Relaxed structures: CoAlGe

Films of CoAlGe with (100) faces were cut to different thicknesses. Each has the bulk's composition, and bare surfaces. Indices refer to the conventional cell of the ordered crystal (P4/nmm). The in-plane lattice was held at the bulk's, and all atoms relaxed.

The (100) surface of CoAlGe (P4/nmm), 5.8 Å film, spin-polarized, relaxed in r2SCAN:
9
Lattice="3.9242 0 0 0 5.4805 0 0 0 16.8851" pbc="T T F"
Ge 1.962 4.194 6.291
Al 1.962 1.415 6.362
Co 0 5.451 6.636
Ge 0 1.438 8.443
Al 0 3.931 8.443
Co 1.962 5.451 8.443
Co 0 5.451 10.249
Al 1.962 1.415 10.523
Ge 1.962 4.194 10.594

The (100) surface of CoAlGe (P4/nmm), 5.8 Å film, spin-polarized, relaxed in PBEsol:
9
Lattice="3.8836 0 0 0 5.5109 0 0 0 16.8851" pbc="T T F"
Ge 1.942 4.209 6.309
Al 1.942 1.445 6.377
Co 0 5.479 6.641
Ge 0 1.436 8.443
Al 0 3.939 8.443
Co 1.942 5.479 8.443
Co 0 5.479 10.244
Al 1.942 1.445 10.508
Ge 1.942 4.209 10.576

The (100) surface of CoAlGe (P4/nmm), 7.8 Å film, spin-polarized, relaxed in r2SCAN:
12
Lattice="3.9242 0 0 0 5.4805 0 0 0 18.8276" pbc="T T F"
Ge 1.962 4.199 6.294
Al 1.962 1.431 6.358
Co 0 5.466 6.637
Ge 0 1.459 8.412
Al 0 3.961 8.407
Co 1.962 0.008 8.492
Co 0 5.473 10.336
Al 1.962 1.52 10.421
Ge 1.962 4.021 10.415
Co 1.962 0.015 12.19
Ge 0 1.282 12.534
Al 0 4.05 12.469

The (100) surface of CoAlGe (P4/nmm), 7.8 Å film, spin-polarized, relaxed in PBEsol:
12
Lattice="3.8836 0 0 0 5.5109 0 0 0 18.8276" pbc="T T F"
Ge 1.942 4.232 6.303
Al 1.942 1.467 6.369
Co 0 5.503 6.651
Ge 0 1.463 8.426
Al 0 3.969 8.399
Co 1.942 0.01 8.498
Co 0 5.5 10.329
Al 1.942 1.542 10.428
Ge 1.942 4.048 10.402
Co 1.942 0.008 12.176
Ge 0 1.279 12.524
Al 0 4.044 12.459

The (100) surface of CoAlGe (P4/nmm), 9.7 Å film, spin-polarized, relaxed in r2SCAN:
15
Lattice="3.9242 0 0 0 5.4805 0 0 0 20.7701" pbc="T T F"
Al 1.962 1.414 6.34
Ge 1.962 4.196 6.28
Co 0 5.463 6.651
Ge 0 1.454 8.412
Al 0 3.955 8.408
Co 1.962 5.469 8.508
Al 1.962 1.505 10.385
Ge 1.962 3.994 10.385
Co 0 5.463 10.385
Co 1.962 5.469 12.262
Ge 0 1.454 12.358
Al 0 3.955 12.362
Co 0 5.463 14.119
Al 1.962 1.414 14.43
Ge 1.962 4.196 14.49

The (100) surface of CoAlGe (P4/nmm), 9.7 Å film, spin-polarized, relaxed in PBEsol:
15
Lattice="3.8836 0 0 0 5.5109 0 0 0 20.7701" pbc="T T F"
Al 1.942 1.439 6.338
Ge 1.942 4.227 6.283
Co 0 5.496 6.666
Ge 0 1.452 8.424
Al 0 3.96 8.405
Co 1.942 5.495 8.518
Al 1.942 1.523 10.385
Ge 1.942 4.018 10.385
Co 0 5.488 10.385
Ge 0 1.452 12.346
Co 1.942 5.495 12.252
Al 0 3.96 12.365
Co 0 5.496 14.104
Al 1.942 1.439 14.433
Ge 1.942 4.227 14.487

The (100) surface of CoAlGe (P4/nmm), 11.7 Å film, spin-polarized, relaxed in r2SCAN:
18
Lattice="3.9242 0 0 0 5.4805 0 0 0 22.7127" pbc="T T F"
Al 1.962 1.421 6.344
Ge 1.962 4.209 6.271
Co 0 5.466 6.643
Ge 0 1.463 8.409
Al 0 3.963 8.406
Co 1.962 0.001 8.49
Co 0 0 10.383
Al 1.962 1.507 10.387
Ge 1.962 4.016 10.384
Co 1.962 0 12.33
Ge 0 1.464 12.329
Al 0 3.973 12.326
Co 0 5.48 14.222
Al 1.962 1.517 14.307
Ge 1.962 4.017 14.303
Co 1.962 0.015 16.07
Ge 0 1.272 16.441
Al 0 4.059 16.369

The (100) surface of CoAlGe (P4/nmm), 11.7 Å film, spin-polarized, relaxed in PBEsol:
18
Lattice="3.8836 0 0 0 5.5109 0 0 0 22.7127" pbc="T T F"
Al 1.942 1.455 6.349
Ge 1.942 4.25 6.292
Co 0 0.001 6.681
Ge 0 1.477 8.432
Al 0 3.977 8.411
Co 1.942 0.006 8.533
Co 0 0.002 10.403
Al 1.942 1.537 10.396
Ge 1.942 4.037 10.382
Ge 0 1.474 12.331
Al 0 3.974 12.317
Co 1.942 5.509 12.309
Co 0 5.505 14.18
Al 1.942 1.534 14.302
Ge 1.942 4.034 14.28
Co 1.942 5.51 16.032
Ge 0 1.261 16.421
Al 0 4.056 16.364
